Relaxed structures from a DFT study of interstitial H at the 90° Shockley partial in Si (Fd-3m)

They can include metastable forms and reference structures, such as a clean host or a free molecule. Learned potentials proposed many of the starting structures, and made any amorphous part.

The defect in the dipole's cell (HSi576, charge -3), relaxed in r2SCAN:
577
Lattice="18.8602 -18.9094 0.0129 21.0645 18.9094 -0.0214 0 0 15.3992" pbc="T T T"
Si 19.644 -16.144 0.022
Si 21.831 -15.34 0.022
Si 15.061 -13.001 0.013
Si 21.735 -12.983 0.015
Si 17.281 -12.204 0.017
Si 23.92 -12.151 0.013
Si 10.535 -9.879 0.013
Si 17.246 -9.841 0.013
Si 23.889 -9.808 0.009
Si 19.469 -9.051 0.012
Si 19.494 -6.693 0.013
Si 26.113 -6.684 0.001
Si 8.258 -5.882 0.008
Si 15.049 -5.904 0.006
Si 21.717 -5.897 0.011
Si 28.329 -5.924 0.019
Si 28.371 -3.579 0.038
Si 15.153 -3.54 0.007
Si 21.811 -3.54 0.014
Si 3.682 -2.752 0.02
Si 17.417 -2.758 0.007
Si 24.038 -2.744 0.01
Si 17.729 -0.413 0.015
Si 24.28 -0.391 0.011
Si 1.111 0.405 0.045
Si 19.954 0.407 0.002
Si 34.008 2.698 0.012
Si 7.344 2.798 0.002
Si 20.262 2.752 0.01
Si 13.753 2.889 0.017
Si 29.312 3.391 0.008
Si 36.216 3.545 0.004
Si 15.964 3.598 0.007
Si 22.504 3.557 0.01
Si 29.348 5.8 0.002
Si 16.023 5.934 0.006
Si 22.62 5.913 0.005
Si 31.591 6.628 -0.008
Si 18.232 6.713 0.002
Si 24.86 6.691 0.007
Si 18.249 9.06 0.001
Si 24.893 9.055 0.001
Si 13.85 9.83 0.013
Si 27.129 9.831 0.007
Si 20.457 9.855 -0.004
Si 13.824 12.164 0.035
Si 20.421 12.21 -0.007
Si 27.104 12.207 -0.002
Si 22.631 13.001 -0.006
Si 22.537 15.359 -0.007
Si 18.105 16.138 -0.011
Si 30.59 -2.862 0.108
Si 3.367 -0.391 0.089
Si 7.634 0.434 0.073
Si 13.351 0.606 0.263
Si 31.104 -0.611 0.556
Si 11.14 0.617 1.258
Si 33.3 -0.598 1.644
Si 11.716 -3.433 1.806
Si 10.584 2.871 1.76
Si 16.32 -16.146 1.942
Si 18.521 -15.344 1.946
Si 18.415 -12.988 1.939
Si 25.022 -12.951 1.924
Si 13.88 -12.264 1.935
Si 20.622 -12.194 1.938
Si 13.877 -9.872 1.928
Si 20.583 -9.838 1.934
Si 27.18 -9.81 1.906
Si 16.113 -9.068 1.939
Si 29.4 -9.089 1.922
Si 9.422 -9.047 1.939
Si 22.79 -9.034 1.935
Si 29.391 -6.77 1.928
Si 16.146 -6.694 1.942
Si 22.811 -6.683 1.934
Si 9.43 -6.644 1.928
Si 18.387 -5.909 1.94
Si 25.026 -5.899 1.926
Si 11.675 -5.831 1.869
Si 4.836 -3.53 1.949
Si 18.489 -3.548 1.945
Si 25.104 -3.546 1.931
Si 33.734 -2.885 1.915
Si 14.044 -2.707 1.911
Si 20.729 -2.746 1.939
Si 20.975 -0.393 1.947
Si 27.539 -0.416 1.905
Si 23.21 0.418 1.927
Si 37.729 0.406 1.926
Si 16.978 2.748 1.937
Si 4.079 2.767 1.937
Si 23.599 2.756 1.933
Si 32.716 3.374 1.923
Si 25.886 3.52 1.934
Si 6.23 3.615 1.908
Si 19.198 3.551 1.937
Si 12.721 3.729 1.921
Si 32.705 5.789 1.915
Si 19.304 5.906 1.93
Si 25.977 5.887 1.93
Si 12.739 6.038 1.927
Si 28.243 6.622 1.944
Si 14.957 6.737 1.929
Si 21.525 6.707 1.929
Si 8.341 6.776 1.862
Si 28.263 9.021 1.929
Si 14.955 9.065 1.934
Si 21.557 9.066 1.925
Si 17.154 9.853 1.925
Si 23.781 9.855 1.925
Si 17.114 12.197 1.921
Si 23.756 12.219 1.923
Si 19.308 12.994 1.92
Si 25.98 13.013 1.924
Si 19.21 15.344 1.914
Si 21.398 16.148 1.917
Si 21.097 18.508 1.933
Si 31.588 -6.011 1.999
Si 31.562 -3.688 2.047
Si 27.321 -2.776 1.955
Si 7.061 -2.702 1.957
Si 14.532 -0.382 2.008
Si 4.49 0.42 2.01
Si 16.744 0.397 1.965
Si 30.361 2.632 2.002
Si 6.801 -0.334 2.112
Si 29.765 0.324 2.231
Si 11.242 -0.344 3.465
Si 34.252 0.329 3.667
Si 9.475 3.689 3.695
Si 26.077 -9.06 3.838
Si 12.762 -9.039 3.846
Si 26.073 -6.732 3.849
Si 12.78 -6.642 3.824
Si 28.29 -6.032 3.848
Si 10.659 -2.65 3.754
Si 24.259 -0.393 3.845
Si 36.565 -0.412 3.782
Si 26.481 0.377 3.815
Si 33.974 2.694 3.823
Si 13.696 2.781 3.828
Si 36.198 3.525 3.835
Si 9.451 6.014 3.764
Si 31.596 6.627 3.85
Si 24.868 6.702 3.85
Si 11.646 6.775 3.849
Si 18.238 9.046 3.849
Si 24.909 9.072 3.847
Si 27.148 9.862 3.846
Si 20.412 12.202 3.847
Si 27.147 12.253 3.842
Si 22.62 12.993 3.845
Si 22.518 15.349 3.842
Si 18.1 16.149 3.834
Si 19.644 -16.144 3.872
Si 21.83 -15.338 3.872
Si 15.051 -13.018 3.856
Si 21.728 -12.988 3.864
Si 17.274 -12.218 3.861
Si 23.92 -12.187 3.858
Si 10.538 -9.879 3.859
Si 17.245 -9.853 3.859
Si 23.878 -9.843 3.856
Si 19.468 -9.059 3.859
Si 19.497 -6.7 3.859
Si 15.035 -5.878 3.865
Si 21.718 -5.897 3.858
Si 8.32 -5.805 3.862
Si 28.305 -3.724 3.855
Si 34.803 -3.6 3.871
Si 15.111 -3.504 3.873
Si 21.815 -3.543 3.857
Si 8.313 -3.39 3.854
Si 3.656 -2.761 3.865
Si 17.394 -2.747 3.872
Si 24.039 -2.746 3.853
Si 3.337 -0.4 3.877
Si 17.697 -0.4 3.937
Si 1.102 0.407 3.861
Si 13.438 0.422 3.901
Si 19.944 0.406 3.9
Si 26.968 2.705 3.879
Si 20.269 2.752 3.862
Si 7.301 2.899 3.859
Si 15.915 3.547 3.856
Si 22.51 3.559 3.856
Si 29.346 5.818 3.9
Si 16.003 5.898 3.852
Si 22.627 5.917 3.853
Si 18.215 6.694 3.853
Si 11.636 9.095 3.854
Si 13.857 9.814 3.865
Si 20.447 9.846 3.85
Si 13.837 12.137 3.887
Si 16.013 12.966 3.853
Si 30.447 -2.875 3.979
Si 29.306 3.42 3.951
Si 7.716 0.609 4.125
Si 29.876 -0.621 4.442
Si 9.918 0.61 5.127
Si 27.688 -0.603 5.544
Si 10.453 2.856 5.628
Si 11.706 -3.441 5.739
Si 33.428 -0.417 5.712
Si 37.662 0.388 5.729
Si 8.354 6.756 5.714
Si 16.285 -16.161 5.789
Si 18.496 -15.36 5.793
Si 18.401 -13.001 5.79
Si 25.02 -12.937 5.796
Si 13.924 -12.217 5.783
Si 20.61 -12.206 5.789
Si 13.898 -9.842 5.77
Si 20.572 -9.849 5.787
Si 27.186 -9.82 5.759
Si 9.423 -9.051 5.786
Si 16.131 -9.055 5.783
Si 22.779 -9.051 5.781
Si 29.394 -9.06 5.789
Si 9.43 -6.651 5.784
Si 16.161 -6.689 5.78
Si 22.795 -6.703 5.784
Si 29.385 -6.738 5.794
Si 31.594 -6.004 5.816
Si 18.4 -5.908 5.784
Si 25.007 -5.929 5.776
Si 11.671 -5.838 5.763
Si 18.507 -3.551 5.784
Si 25.063 -3.591 5.78
Si 4.822 -3.548 5.779
Si 27.277 -2.887 5.764
Si 33.688 -2.784 5.775
Si 7.031 -2.706 5.77
Si 14.007 -2.7 5.822
Si 20.749 -2.745 5.785
Si 21.04 -0.398 5.8
Si 4.33 0.414 5.822
Si 23.268 0.417 5.788
Si 16.964 2.745 5.788
Si 4.081 2.778 5.784
Si 23.593 2.762 5.783
Si 19.193 3.547 5.783
Si 25.86 3.539 5.782
Si 32.845 3.493 5.784
Si 6.237 3.637 5.801
Si 12.668 3.584 5.756
Si 12.707 5.931 5.762
Si 19.301 5.904 5.779
Si 25.968 5.902 5.779
Si 32.77 5.868 5.771
Si 14.926 6.684 5.775
Si 21.525 6.701 5.778
Si 28.221 6.671 5.794
Si 14.943 9.02 5.78
Si 21.557 9.059 5.774
Si 28.254 9.052 5.778
Si 17.143 9.828 5.773
Si 23.781 9.846 5.773
Si 17.113 12.174 5.771
Si 23.751 12.208 5.768
Si 19.301 12.997 5.768
Si 25.973 12.997 5.767
Si 19.206 15.355 5.766
Si 21.397 16.153 5.767
Si 21.084 18.514 5.752
Si 31.563 -3.682 5.853
Si 6.537 -0.37 5.882
Si 16.576 0.407 5.858
Si 30.615 2.674 5.853
Si 14.262 -0.34 5.952
Si 31.221 0.362 6.046
Si 9.82 -0.369 7.312
Si 10.41 -2.68 7.597
Si 26.745 0.341 7.565
Si 9.469 3.681 7.588
Si 9.441 6.005 7.641
Si 19.638 -16.147 7.718
Si 21.826 -15.343 7.719
Si 15.055 -13.011 7.714
Si 21.732 -12.986 7.714
Si 17.277 -12.209 7.717
Si 23.916 -12.154 7.712
Si 10.54 -9.873 7.713
Si 17.245 -9.843 7.713
Si 23.885 -9.812 7.709
Si 12.771 -9.059 7.697
Si 19.47 -9.051 7.713
Si 26.093 -9.03 7.685
Si 12.802 -6.676 7.675
Si 19.499 -6.691 7.714
Si 26.107 -6.69 7.7
Si 8.259 -5.882 7.708
Si 15.052 -5.902 7.707
Si 21.725 -5.893 7.712
Si 28.32 -5.933 7.717
Si 28.361 -3.592 7.717
Si 34.788 -3.6 7.692
Si 8.188 -3.508 7.698
Si 15.156 -3.538 7.708
Si 21.826 -3.534 7.713
Si 3.681 -2.753 7.718
Si 17.42 -2.756 7.71
Si 24.059 -2.737 7.704
Si 17.736 -0.411 7.72
Si 24.424 -0.394 7.651
Si 36.667 -0.404 7.691
Si 34.42 0.321 7.7
Si 1.093 0.401 7.724
Si 19.967 0.406 7.708
Si 27.01 2.702 7.665
Si 33.997 2.675 7.713
Si 7.343 2.797 7.702
Si 20.267 2.752 7.71
Si 13.751 2.89 7.718
Si 29.317 3.443 7.71
Si 36.203 3.532 7.704
Si 15.962 3.6 7.709
Si 22.51 3.555 7.71
Si 29.352 5.834 7.702
Si 16.021 5.936 7.707
Si 22.623 5.912 7.705
Si 31.6 6.637 7.695
Si 11.646 6.748 7.682
Si 18.23 6.715 7.703
Si 24.863 6.69 7.707
Si 11.637 9.072 7.69
Si 18.247 9.062 7.701
Si 24.894 9.055 7.702
Si 13.856 9.803 7.7
Si 27.129 9.833 7.708
Si 20.455 9.858 7.697
Si 13.835 12.126 7.711
Si 20.418 12.214 7.693
Si 27.104 12.208 7.698
Si 16.01 12.966 7.686
Si 22.629 13.003 7.693
Si 22.535 15.361 7.691
Si 18.094 16.146 7.689
Si 30.576 -2.875 7.809
Si 3.356 -0.392 7.776
Si 7.635 0.433 7.772
Si 13.347 0.608 7.966
Si 31.065 -0.603 8.184
Si 11.138 0.618 8.96
Si 11.716 -3.432 9.506
Si 33.154 -0.588 9.544
Si 10.582 2.871 9.461
Si 16.319 -16.148 9.64
Si 18.519 -15.343 9.644
Si 18.416 -12.987 9.639
Si 25.02 -12.952 9.624
Si 13.883 -12.264 9.638
Si 20.623 -12.192 9.637
Si 13.88 -9.872 9.629
Si 20.586 -9.836 9.635
Si 27.175 -9.812 9.607
Si 16.116 -9.067 9.64
Si 29.389 -9.084 9.628
Si 9.423 -9.046 9.64
Si 22.794 -9.029 9.636
Si 29.38 -6.763 9.636
Si 16.15 -6.692 9.642
Si 22.819 -6.678 9.636
Si 9.43 -6.644 9.629
Si 18.392 -5.906 9.639
Si 25.035 -5.89 9.628
Si 11.676 -5.83 9.569
Si 4.835 -3.529 9.648
Si 18.5 -3.544 9.644
Si 25.12 -3.537 9.631
Si 33.707 -2.868 9.634
Si 27.34 -2.77 9.644
Si 14.044 -2.706 9.61
Si 20.745 -2.742 9.636
Si 21.039 -0.393 9.627
Si 27.59 -0.42 9.611
Si 23.308 0.402 9.588
Si 37.73 0.406 9.605
Si 23.619 2.749 9.624
Si 4.076 2.766 9.634
Si 16.977 2.751 9.637
Si 32.722 3.373 9.625
Si 25.906 3.501 9.616
Si 6.227 3.615 9.606
Si 19.199 3.552 9.635
Si 12.719 3.73 9.623
Si 32.709 5.788 9.619
Si 19.304 5.906 9.628
Si 25.986 5.875 9.62
Si 12.739 6.039 9.629
Si 28.245 6.629 9.648
Si 14.956 6.737 9.631
Si 21.525 6.707 9.628
Si 8.338 6.775 9.563
Si 28.263 9.026 9.632
Si 14.955 9.065 9.636
Si 21.557 9.066 9.624
Si 17.152 9.856 9.624
Si 23.781 9.855 9.624
Si 17.111 12.201 9.619
Si 23.755 12.219 9.621
Si 19.305 12.999 9.619
Si 25.979 13.013 9.624
Si 19.206 15.349 9.613
Si 21.394 16.15 9.613
Si 21.095 18.51 9.617
Si 31.598 -6.08 9.663
Si 31.583 -3.785 9.699
Si 7.059 -2.702 9.656
Si 14.531 -0.381 9.707
Si 4.483 0.419 9.7
Si 16.742 0.4 9.663
Si 30.371 2.651 9.676
Si 6.796 -0.334 9.807
Si 29.785 0.352 9.835
Si 11.24 -0.345 11.165
Si 34.361 0.335 11.393
Si 9.473 3.69 11.395
Si 12.763 -9.039 11.545
Si 26.091 -9.033 11.539
Si 12.781 -6.642 11.524
Si 10.657 -2.651 11.453
Si 31.068 -0.616 11.511
Si 36.646 -0.388 11.51
Si 1.107 0.41 11.548
Si 26.535 0.389 11.53
Si 33.981 2.688 11.528
Si 13.696 2.78 11.528
Si 36.199 3.524 11.536
Si 22.517 3.551 11.546
Si 22.63 5.912 11.547
Si 9.451 6.016 11.464
Si 24.873 6.692 11.542
Si 11.645 6.779 11.55
Si 18.238 9.044 11.546
Si 24.91 9.066 11.543
Si 20.447 9.847 11.549
Si 27.148 9.86 11.549
Si 20.411 12.202 11.544
Si 27.146 12.252 11.543
Si 22.619 12.994 11.544
Si 22.518 15.35 11.54
Si 18.106 16.162 11.535
Si 19.647 -16.14 11.57
Si 21.833 -15.333 11.571
Si 15.057 -13.02 11.557
Si 21.734 -12.98 11.563
Si 17.278 -12.214 11.562
Si 23.926 -12.175 11.558
Si 10.538 -9.881 11.56
Si 17.249 -9.851 11.559
Si 23.89 -9.827 11.557
Si 19.472 -9.056 11.559
Si 19.502 -6.696 11.559
Si 26.104 -6.696 11.552
Si 15.036 -5.877 11.564
Si 21.725 -5.892 11.558
Si 28.318 -5.949 11.557
Si 8.319 -5.806 11.562
Si 28.362 -3.615 11.566
Si 34.806 -3.593 11.567
Si 15.113 -3.503 11.571
Si 21.828 -3.537 11.558
Si 8.312 -3.39 11.553
Si 30.563 -2.879 11.598
Si 3.656 -2.76 11.563
Si 17.398 -2.746 11.568
Si 24.057 -2.74 11.556
Si 3.339 -0.398 11.571
Si 17.711 -0.4 11.623
Si 24.301 -0.386 11.55
Si 13.436 0.422 11.6
Si 19.968 0.402 11.574
Si 20.274 2.75 11.556
Si 26.981 2.717 11.579
Si 7.299 2.9 11.558
Si 29.318 3.41 11.643
Si 15.914 3.551 11.557
Si 29.351 5.81 11.599
Si 16.001 5.903 11.555
Si 31.598 6.626 11.551
Si 18.215 6.693 11.551
Si 11.636 9.101 11.554
Si 13.859 9.818 11.569
Si 13.84 12.14 11.587
Si 16.017 12.972 11.553
Si 7.711 0.609 11.824
Si 9.914 0.61 12.825
Si 10.452 2.856 13.327
Si 11.706 -3.441 13.438
Si 33.478 -0.396 13.417
Si 37.745 0.404 13.436
Si 8.356 6.762 13.413
Si 16.301 -16.153 13.489
Si 18.507 -15.352 13.495
Si 18.409 -12.994 13.49
Si 25.022 -12.933 13.496
Si 13.922 -12.222 13.48
Si 20.617 -12.199 13.489
Si 13.897 -9.846 13.469
Si 20.577 -9.843 13.487
Si 27.19 -9.812 13.457
Si 9.421 -9.053 13.486
Si 16.13 -9.056 13.481
Si 22.785 -9.043 13.481
Si 29.395 -9.045 13.485
Si 9.428 -6.653 13.483
Si 16.159 -6.69 13.479
Si 22.802 -6.695 13.484
Si 29.393 -6.718 13.491
Si 31.602 -5.986 13.519
Si 18.399 -5.908 13.482
Si 25.014 -5.916 13.478
Si 11.67 -5.839 13.462
Si 31.584 -3.663 13.54
Si 18.505 -3.552 13.481
Si 25.079 -3.577 13.487
Si 4.82 -3.547 13.479
Si 27.294 -2.851 13.494
Si 33.711 -2.772 13.474
Si 7.03 -2.705 13.47
Si 14.007 -2.701 13.52
Si 20.747 -2.745 13.481
Si 27.465 -0.532 13.463
Si 21.03 -0.397 13.491
H 28.925 -0.209 13.531
Si 4.325 0.415 13.523
Si 16.582 0.406 13.547
Si 23.252 0.419 13.477
Si 30.617 2.623 13.536
Si 16.966 2.744 13.484
Si 4.081 2.78 13.484
Si 23.588 2.763 13.483
Si 19.195 3.544 13.478
Si 25.855 3.54 13.481
Si 32.836 3.478 13.478
Si 6.238 3.64 13.501
Si 12.668 3.583 13.454
Si 12.708 5.93 13.46
Si 19.303 5.902 13.475
Si 25.967 5.901 13.478
Si 32.767 5.857 13.472
Si 14.923 6.693 13.48
Si 21.527 6.698 13.473
Si 28.223 6.657 13.495
Si 14.939 9.033 13.49
Si 28.255 9.043 13.48
Si 21.557 9.057 13.471
Si 17.145 9.823 13.472
Si 23.782 9.843 13.469
Si 17.116 12.167 13.464
Si 23.751 12.206 13.465
Si 19.304 12.995 13.468
Si 25.972 12.998 13.467
Si 19.212 15.352 13.46
Si 21.403 16.153 13.468
Si 21.135 18.52 13.465
Si 6.533 -0.369 13.582
Si 14.266 -0.341 13.646
Si 31.22 0.296 13.7
Si 9.818 -0.369 15.012
Si 10.41 -2.68 15.296
Si 34.54 0.374 15.329
Si 9.47 3.682 15.286
Si 9.443 6.007 15.339
Si 12.767 -9.063 15.395
Si 26.097 -9.025 15.384
Si 12.799 -6.679 15.374
Si 34.804 -3.621 15.376
Si 8.188 -3.507 15.398
Si 36.746 -0.405 15.379
Si 26.518 0.384 15.378
Si 26.971 2.713 15.388
Si 11.649 6.749 15.378
Si 11.64 9.074 15.382
Si 16.019 12.952 15.381
